Relaxed structures from a DFT study of B on Si's site at the 30° Shockley partial in Si (Fd-3m)

They can include metastable forms and reference structures, such as a clean host or a free molecule. Learned potentials proposed many of the starting structures, and made any amorphous part.

The defect in the perfect supercell (BSi575, charge -1), relaxed in r2SCAN:
576
Lattice="20.0042 -18.8602 0 20.0042 18.8602 0 0 0 15.3993" pbc="T T T"
Si 20.004 -16.505 -0.001
Si 22.227 -15.716 -0.001
Si 15.559 -13.365 -0.001
Si 22.231 -13.358 -0.001
Si 17.782 -12.576 0
Si 24.455 -12.568 -0.001
Si 11.114 -10.219 0
Si 17.784 -10.218 0
Si 13.337 -9.432 0
Si 20.007 -9.43 0
Si 13.337 -7.073 0
Si 20.011 -7.072 0
Si 8.889 -6.288 0
Si 15.56 -6.286 0
Si 22.236 -6.287 -0.001
Si 8.89 -3.929 0
Si 15.56 -3.928 0
Si 22.233 -3.929 0
Si 28.912 -3.941 0.001
Si 4.442 -3.144 0
Si 11.113 -3.142 0
Si 17.783 -3.141 0
Si 4.445 -0.785 0
Si 11.113 -0.784 0
Si 17.781 -0.783 0
Si 24.453 -0.788 0
Si 6.667 0.003 0
Si 13.336 0.003 0
Si 20.005 0.002 0
Si 6.67 2.361 0
Si 13.335 2.361 0
Si 20.003 2.36 0
Si 26.674 2.353 0
Si 22.227 3.144 0
Si 28.898 3.135 -0.001
Si 35.56 3.136 -0.001
Si 8.891 3.15 -0.001
Si 15.556 3.152 0.001
Si 15.553 5.51 -0.001
Si 22.225 5.502 0
Si 28.896 5.494 0
Si 17.777 6.293 -0.001
Si 24.448 6.286 0
Si 31.118 6.283 0
Si 24.447 8.644 0
Si 19.996 9.432 0
Si 26.671 9.428 0
Si 19.994 11.79 -0.001
Si 26.669 11.786 0
Si 22.218 12.573 0.001
Si 22.223 14.931 0
Si 19.999 18.858 -0.001
Si 18.892 -15.719 1.924
Si 18.895 -13.36 1.924
Si 25.565 -13.356 1.924
Si 14.448 -12.578 1.924
Si 21.118 -12.572 1.924
Si 14.449 -10.219 1.925
Si 21.122 -10.214 1.924
Si 27.793 -10.209 1.922
Si 10.002 -9.432 1.925
Si 16.672 -9.431 1.925
Si 23.346 -9.428 1.923
Si 10.001 -7.074 1.926
Si 16.674 -7.073 1.925
Si 23.36 -7.07 1.918
Si 30.015 -7.06 1.914
Si 12.225 -6.287 1.926
Si 18.897 -6.286 1.925
Si 25.59 -6.288 1.91
Si 32.243 -6.297 1.853
Si 5.555 -3.93 1.925
Si 12.225 -3.929 1.925
Si 18.895 -3.927 1.925
Si 25.57 -3.931 1.923
Si 32.221 -3.942 1.914
Si 34.445 -3.154 1.916
Si 7.778 -3.143 1.925
Si 14.448 -3.142 1.925
Si 21.119 -3.143 1.924
Si 27.793 -3.15 1.919
Si 1.108 -0.788 1.924
Si 7.779 -0.784 1.925
Si 14.447 -0.784 1.925
Si 21.117 -0.785 1.925
Si 27.789 -0.794 1.923
Si 34.449 -0.796 1.921
Si 3.331 0 1.924
Si 10.002 0.004 1.925
Si 16.67 0.005 1.926
Si 23.341 -0.001 1.924
Si 30.018 -0.027 1.909
Si 36.67 -0.005 1.923
Si 30.011 2.336 1.918
Si 3.334 2.358 1.924
Si 10.002 2.363 1.924
Si 16.668 2.363 1.925
Si 23.338 2.357 1.925
Si 36.674 2.353 1.924
Si 5.557 3.146 1.924
Si 18.891 3.147 1.925
Si 25.562 3.141 1.924
Si 32.23 3.135 1.923
Si 12.225 3.151 1.924
Si 12.224 5.51 1.921
Si 18.888 5.505 1.924
Si 25.56 5.499 1.925
Si 32.23 5.494 1.924
Si 7.783 6.293 1.923
Si 14.438 6.317 1.913
Si 21.112 6.289 1.925
Si 27.784 6.282 1.925
Si 21.11 8.647 1.924
Si 27.783 8.641 1.925
Si 14.427 8.684 1.897
Si 10.01 9.441 1.916
Si 16.658 9.439 1.921
Si 23.334 9.43 1.925
Si 16.626 11.794 1.897
Si 23.332 11.788 1.925
Si 18.861 12.572 1.914
Si 25.556 12.572 1.926
Si 18.884 14.929 1.921
Si 21.108 15.714 1.924
Si 20.004 -16.504 3.849
Si 22.226 -15.717 3.85
Si 15.56 -13.362 3.849
Si 22.229 -13.358 3.85
Si 17.783 -12.574 3.849
Si 24.452 -12.571 3.849
Si 11.114 -10.22 3.85
Si 17.785 -10.216 3.849
Si 24.456 -10.213 3.849
Si 13.337 -9.432 3.85
Si 20.009 -9.429 3.849
Si 26.679 -9.428 3.848
Si 20.014 -7.071 3.847
Si 26.682 -7.07 3.848
Si 22.24 -6.287 3.845
Si 28.905 -6.288 3.845
Si 22.232 -3.929 3.849
Si 28.898 -3.931 3.849
Si 35.555 -3.932 3.845
Si 31.123 -3.152 3.845
Si 4.441 -3.145 3.85
Si 11.113 -3.142 3.85
Si 24.456 -3.146 3.848
Si 4.443 -0.786 3.85
Si 11.113 -0.783 3.85
Si 24.454 -0.788 3.849
Si 31.119 -0.796 3.848
Si 37.783 -0.789 3.849
Si 6.666 0.001 3.85
Si 13.336 0.005 3.85
Si 26.678 -0.004 3.847
Si 33.341 -0.007 3.847
Si 6.668 2.359 3.85
Si 13.335 2.363 3.849
Si 26.674 2.353 3.849
Si 33.341 2.351 3.849
Si 8.891 3.147 3.85
Si 28.9 3.131 3.845
Si 35.563 3.14 3.849
Si 15.554 3.158 3.846
Si 8.892 5.505 3.849
Si 15.549 5.52 3.841
Si 28.897 5.491 3.848
Si 11.114 6.294 3.848
Si 17.776 6.294 3.848
Si 31.119 6.282 3.849
Si 11.113 8.652 3.845
Si 17.771 8.651 3.846
Si 13.335 9.44 3.844
Si 19.995 9.433 3.848
Si 13.325 11.796 3.818
Si 19.983 11.79 3.841
Si 15.549 12.571 3.844
Si 22.211 12.572 3.846
Si 22.221 14.93 3.849
Si 17.774 15.713 3.848
Si 20.001 18.858 3.849
Si 13.338 -7.074 3.85
Si 8.888 -6.288 3.851
Si 15.562 -6.287 3.85
Si 8.89 -3.929 3.85
Si 15.56 -3.928 3.85
Si 17.783 -3.14 3.851
Si 17.781 -0.781 3.851
Si 20.005 0.002 3.85
Si 20.003 2.36 3.85
Si 22.227 3.144 3.85
Si 22.224 5.502 3.85
Si 24.448 6.286 3.85
Si 24.446 8.644 3.85
Si 26.67 9.427 3.851
Si 26.668 11.786 3.851
Si 18.892 -15.718 5.775
Si 18.895 -13.36 5.775
Si 25.563 -13.357 5.775
Si 14.449 -12.576 5.775
Si 21.117 -12.573 5.775
Si 14.45 -10.218 5.775
Si 21.12 -10.215 5.775
Si 27.788 -10.212 5.775
Si 10.002 -9.433 5.775
Si 16.673 -9.43 5.775
Si 23.344 -9.429 5.775
Si 10.002 -7.074 5.775
Si 16.677 -7.072 5.775
Si 23.346 -7.071 5.775
Si 30.009 -7.069 5.775
Si 12.225 -6.287 5.775
Si 18.902 -6.286 5.775
Si 25.569 -6.287 5.775
Si 32.233 -6.29 5.775
Si 5.553 -3.93 5.775
Si 12.225 -3.928 5.775
Si 18.896 -3.928 5.775
Si 25.565 -3.93 5.775
Si 32.227 -3.933 5.775
Si 7.777 -3.143 5.775
Si 14.448 -3.141 5.775
Si 21.12 -3.144 5.775
Si 27.789 -3.146 5.775
Si 34.45 -3.149 5.775
Si 1.109 -0.787 5.775
Si 7.778 -0.785 5.775
Si 14.447 -0.782 5.775
Si 21.118 -0.785 5.775
Si 27.786 -0.789 5.775
Si 34.45 -0.791 5.775
Si 3.332 0 5.775
Si 10.001 0.003 5.775
Si 16.668 0.01 5.775
Si 23.343 -0.002 5.775
Si 30.01 -0.007 5.775
Si 36.672 -0.003 5.775
Si 3.334 2.358 5.775
Si 10.002 2.361 5.775
Si 16.664 2.371 5.775
Si 23.339 2.356 5.775
Si 30.008 2.35 5.775
Si 36.674 2.354 5.775
Si 5.556 3.145 5.775
Si 12.224 3.15 5.775
Si 18.89 3.149 5.775
Si 25.564 3.14 5.775
Si 32.23 3.138 5.775
Si 12.223 5.508 5.775
Si 18.886 5.507 5.775
Si 25.561 5.498 5.775
Si 32.23 5.496 5.775
Si 7.781 6.29 5.775
Si 14.444 6.298 5.775
Si 21.11 6.29 5.775
Si 27.786 6.278 5.775
Si 21.107 8.648 5.775
Si 27.784 8.638 5.775
Si 14.44 8.655 5.775
Si 10.006 9.434 5.775
Si 16.665 9.434 5.775
Si 23.332 9.43 5.775
Si 16.657 11.791 5.775
Si 23.324 11.788 5.775
Si 18.881 12.572 5.775
Si 25.551 12.572 5.775
Si 18.886 14.93 5.775
Si 21.109 15.715 5.775
Si 20.004 -16.504 7.7
Si 22.226 -15.717 7.7
Si 15.56 -13.362 7.7
Si 22.229 -13.358 7.7
Si 17.783 -12.574 7.7
Si 24.452 -12.571 7.7
Si 11.114 -10.22 7.7
Si 17.785 -10.216 7.7
Si 24.456 -10.213 7.701
Si 13.337 -9.432 7.7
Si 20.009 -9.429 7.701
Si 26.679 -9.428 7.702
Si 13.338 -7.074 7.699
Si 20.014 -7.071 7.702
Si 26.682 -7.07 7.702
Si 8.888 -6.288 7.699
Si 15.562 -6.287 7.699
Si 22.24 -6.287 7.705
Si 28.905 -6.288 7.705
Si 8.89 -3.929 7.7
Si 15.56 -3.928 7.7
Si 22.232 -3.929 7.701
Si 28.898 -3.931 7.701
Si 35.555 -3.932 7.705
Si 31.123 -3.152 7.705
Si 4.441 -3.145 7.7
Si 11.113 -3.142 7.7
Si 17.783 -3.14 7.699
Si 24.456 -3.146 7.702
Si 4.443 -0.786 7.7
Si 11.113 -0.783 7.7
Si 17.781 -0.781 7.699
Si 24.454 -0.788 7.701
Si 31.119 -0.796 7.702
Si 37.783 -0.789 7.701
Si 6.666 0.001 7.7
Si 13.336 0.005 7.7
Si 20.005 0.002 7.699
Si 26.678 -0.004 7.702
Si 33.341 -0.007 7.702
Si 6.668 2.359 7.7
Si 13.335 2.363 7.701
Si 20.003 2.36 7.699
Si 26.674 2.353 7.7
Si 33.341 2.351 7.7
Si 8.891 3.147 7.7
Si 22.227 3.144 7.699
Si 28.9 3.131 7.705
Si 35.563 3.14 7.7
Si 15.554 3.158 7.703
Si 8.892 5.505 7.701
Si 15.549 5.52 7.708
Si 22.224 5.502 7.699
Si 28.897 5.491 7.702
Si 11.114 6.295 7.701
Si 17.776 6.294 7.702
Si 24.448 6.286 7.699
Si 31.119 6.282 7.7
Si 24.446 8.644 7.699
Si 11.113 8.652 7.705
Si 17.771 8.651 7.704
Si 13.335 9.44 7.705
Si 19.995 9.433 7.702
Si 26.67 9.427 7.699
Si 13.325 11.796 7.731
Si 19.983 11.79 7.708
Si 26.668 11.786 7.698
Si 15.549 12.571 7.705
Si 22.211 12.572 7.703
Si 22.221 14.93 7.701
Si 17.774 15.713 7.701
Si 20.001 18.858 7.7
Si 18.892 -15.719 9.625
Si 18.895 -13.36 9.625
Si 25.565 -13.356 9.626
Si 14.448 -12.578 9.625
Si 21.118 -12.572 9.626
Si 14.449 -10.219 9.625
Si 21.122 -10.214 9.626
Si 27.793 -10.209 9.628
Si 10.002 -9.432 9.624
Si 16.672 -9.431 9.625
Si 23.346 -9.428 9.627
Si 10.001 -7.074 9.624
Si 16.674 -7.073 9.625
Si 23.36 -7.07 9.631
Si 30.015 -7.06 9.636
Si 12.225 -6.287 9.624
Si 18.897 -6.286 9.625
Si 25.59 -6.288 9.64
Si 5.555 -3.93 9.624
Si 12.225 -3.929 9.624
Si 18.895 -3.927 9.624
Si 25.57 -3.931 9.627
Si 32.221 -3.942 9.636
Si 34.445 -3.154 9.634
Si 7.778 -3.143 9.625
Si 14.448 -3.142 9.624
Si 21.119 -3.143 9.625
Si 27.793 -3.15 9.631
Si 1.108 -0.788 9.626
Si 7.779 -0.784 9.625
Si 14.447 -0.783 9.624
Si 21.117 -0.785 9.624
Si 27.789 -0.793 9.627
Si 34.449 -0.796 9.628
Si 3.331 0 9.625
Si 10.002 0.004 9.625
Si 16.67 0.005 9.624
Si 23.341 -0.001 9.625
Si 30.018 -0.027 9.64
Si 36.67 -0.005 9.626
Si 30.011 2.336 9.631
Si 3.334 2.358 9.625
Si 10.003 2.363 9.626
Si 16.668 2.363 9.625
Si 23.338 2.357 9.624
Si 36.674 2.353 9.626
Si 5.557 3.146 9.625
Si 18.891 3.147 9.625
Si 25.562 3.141 9.625
Si 32.23 3.135 9.627
Si 12.225 3.151 9.626
Si 12.224 5.51 9.628
Si 18.888 5.505 9.626
Si 25.56 5.499 9.624
Si 32.23 5.494 9.625
Si 7.783 6.293 9.626
Si 14.438 6.318 9.636
Si 21.113 6.289 9.625
Si 27.784 6.282 9.625
Si 21.11 8.647 9.626
Si 27.783 8.641 9.624
Si 10.01 9.441 9.634
Si 16.658 9.439 9.629
Si 23.334 9.43 9.625
Si 23.332 11.788 9.625
Si 18.861 12.572 9.636
Si 25.556 12.572 9.624
Si 18.884 14.929 9.628
Si 21.108 15.714 9.626
Si 32.243 -6.296 9.697
Si 14.427 8.684 9.652
Si 16.626 11.794 9.653
Si 11.114 -10.219 11.549
Si 17.784 -10.218 11.55
Si 13.337 -9.432 11.549
Si 20.007 -9.43 11.55
Si 13.337 -7.073 11.549
Si 20.011 -7.072 11.549
Si 8.889 -6.287 11.549
Si 15.56 -6.286 11.549
Si 8.89 -3.929 11.549
Si 15.56 -3.928 11.549
Si 28.912 -3.941 11.549
Si 4.442 -3.144 11.549
Si 11.113 -3.142 11.549
Si 17.783 -3.141 11.549
Si 4.445 -0.785 11.55
Si 11.113 -0.784 11.549
Si 17.781 -0.783 11.549
Si 24.453 -0.788 11.55
Si 13.336 0.003 11.549
Si 20.005 0.002 11.549
Si 13.335 2.362 11.55
Si 20.003 2.36 11.55
Si 26.674 2.353 11.55
Si 22.227 3.144 11.549
Si 15.557 3.152 11.549
Si 22.225 5.502 11.549
Si 28.896 5.494 11.549
Si 24.448 6.286 11.549
Si 31.118 6.283 11.55
Si 24.447 8.644 11.55
Si 26.671 9.428 11.549
Si 26.669 11.786 11.549
Si 22.218 12.573 11.549
Si 22.223 14.931 11.55
Si 20.004 -16.505 11.55
Si 22.227 -15.716 11.55
Si 15.559 -13.365 11.55
Si 22.231 -13.358 11.55
Si 17.782 -12.576 11.55
Si 24.455 -12.568 11.551
Si 24.461 -10.211 11.551
Si 26.684 -9.422 11.555
Si 26.722 -7.067 11.567
Si 22.235 -6.287 11.551
Si 28.962 -6.296 11.6
Si 22.232 -3.929 11.55
Si 35.554 -3.941 11.563
Si 31.148 -3.204 11.6
Si 24.456 -3.146 11.551
Si 31.129 -0.835 11.567
Si 37.781 -0.793 11.552
Si 6.667 0.003 11.55
Si 26.677 -0.005 11.551
Si 33.337 -0.014 11.555
Si 33.339 2.345 11.551
Si 6.67 2.361 11.55
Si 28.898 3.135 11.55
Si 35.56 3.136 11.551
Si 8.891 3.15 11.551
Si 8.896 5.509 11.551
Si 15.553 5.51 11.551
Si 11.115 6.3 11.552
Si 17.777 6.293 11.55
Si 11.121 8.657 11.563
Si 17.771 8.651 11.553
Si 19.996 9.432 11.55
Si 13.318 9.507 11.578
Si 19.994 11.79 11.551
Si 15.481 12.565 11.578
Si 17.77 15.711 11.552
Si 19.999 18.858 11.551
Si 13.205 11.88 11.772
Si 18.885 -15.726 13.475
Si 18.892 -13.366 13.474
Si 25.576 -13.344 13.474
Si 14.448 -12.577 13.474
Si 21.115 -12.576 13.474
Si 14.449 -10.218 13.474
Si 21.119 -10.217 13.474
Si 27.821 -10.179 13.474
Si 10.002 -9.432 13.474
Si 16.672 -9.431 13.474
Si 23.343 -9.429 13.474
Si 30.042 -9.354 13.475
Si 10.001 -7.074 13.474
Si 16.673 -7.073 13.474
Si 23.351 -7.072 13.474
Si 30.267 -6.98 13.475
Si 12.225 -6.287 13.475
Si 18.897 -6.286 13.474
Si 25.576 -6.289 13.474
B 32.229 -6.287 13.475
Si 32.229 -4.206 13.475
Si 5.555 -3.93 13.475
Si 12.225 -3.929 13.474
Si 18.895 -3.928 13.474
Si 25.572 -3.931 13.474
Si 27.798 -3.154 13.475
Si 34.392 -3.203 13.475
Si 7.778 -3.143 13.475
Si 14.448 -3.142 13.475
Si 21.119 -3.143 13.474
Si 1.111 -0.785 13.475
Si 7.779 -0.785 13.475
Si 14.447 -0.783 13.475
Si 21.117 -0.785 13.474
Si 27.789 -0.796 13.474
Si 34.43 -0.834 13.474
Si 3.334 0.003 13.475
Si 10.002 0.003 13.475
Si 16.67 0.005 13.475
Si 23.341 -0.001 13.474
Si 30.014 -0.015 13.474
Si 36.654 -0.025 13.475
Si 30.009 2.345 13.474
Si 36.666 2.338 13.474
Si 3.339 2.363 13.475
Si 10.003 2.361 13.475
Si 16.667 2.364 13.475
Si 23.338 2.357 13.474
Si 12.224 3.149 13.475
Si 18.891 3.147 13.475
Si 25.562 3.141 13.474
Si 32.229 3.137 13.474
Si 5.562 3.155 13.475
Si 12.224 5.506 13.475
Si 18.889 5.505 13.475
Si 25.56 5.499 13.474
Si 32.229 5.495 13.474
Si 7.796 6.315 13.475
Si 14.444 6.3 13.474
Si 21.113 6.288 13.475
Si 27.784 6.282 13.474
Si 21.11 8.646 13.475
Si 27.783 8.641 13.474
Si 14.43 8.657 13.475
Si 16.656 9.441 13.475
Si 23.334 9.43 13.475
Si 16.652 11.8 13.475
Si 23.332 11.788 13.475
Si 18.879 12.573 13.474
Si 25.556 12.572 13.475
Si 18.889 14.931 13.475
Si 21.111 15.717 13.475
Si 13.205 11.88 15.178
Si 28.961 -6.296 15.349
Si 31.148 -3.203 15.349
Si 24.461 -10.211 15.397
Si 26.684 -9.422 15.394
Si 26.721 -7.067 15.381
Si 35.554 -3.941 15.387
Si 24.457 -3.146 15.398
Si 31.129 -0.834 15.381
Si 37.781 -0.793 15.397
Si 26.677 -0.005 15.398
Si 33.337 -0.014 15.394
Si 33.339 2.345 15.397
Si 8.896 5.509 15.398
Si 11.115 6.3 15.397
Si 11.121 8.657 15.387
Si 17.772 8.651 15.396
Si 13.318 9.507 15.371
Si 15.481 12.564 15.371
Si 17.77 15.711 15.397
